Relaxed crystal structures

Zn2SiAs3 (Imm2), relaxed in r2SCAN:
{"group": "Imm2", "cell": {"a": 3.622, "b": 12.006, "c": 5.938}, "sites": [["Si", "2a", 0, 0, 0], ["Zn", "4d", 0, 0.3353, 0.0016], ["As", "2b", 0, 0.5, 0.2467], ["As", "4d", 0, 0.1629, 0.2184]]}

ZnGaSiAs3 (Cm), relaxed in r2SCAN:
{"group": "Im", "cell": {"a": 11.846, "b": 3.948, "c": 5.628, "beta": 90.03}, "sites": [["Si", "2a", 0, 0, 0], ["Zn", "2a", 0.335, 0, -0.0209], ["Ga", "2a", 0.6683, 0, -0.0119], ["As", "2a", 0.5003, 0, 0.2489], ["As", "2a", 0.1651, 0, 0.2319], ["As", "2a", 0.8377, 0, 0.2333]]}
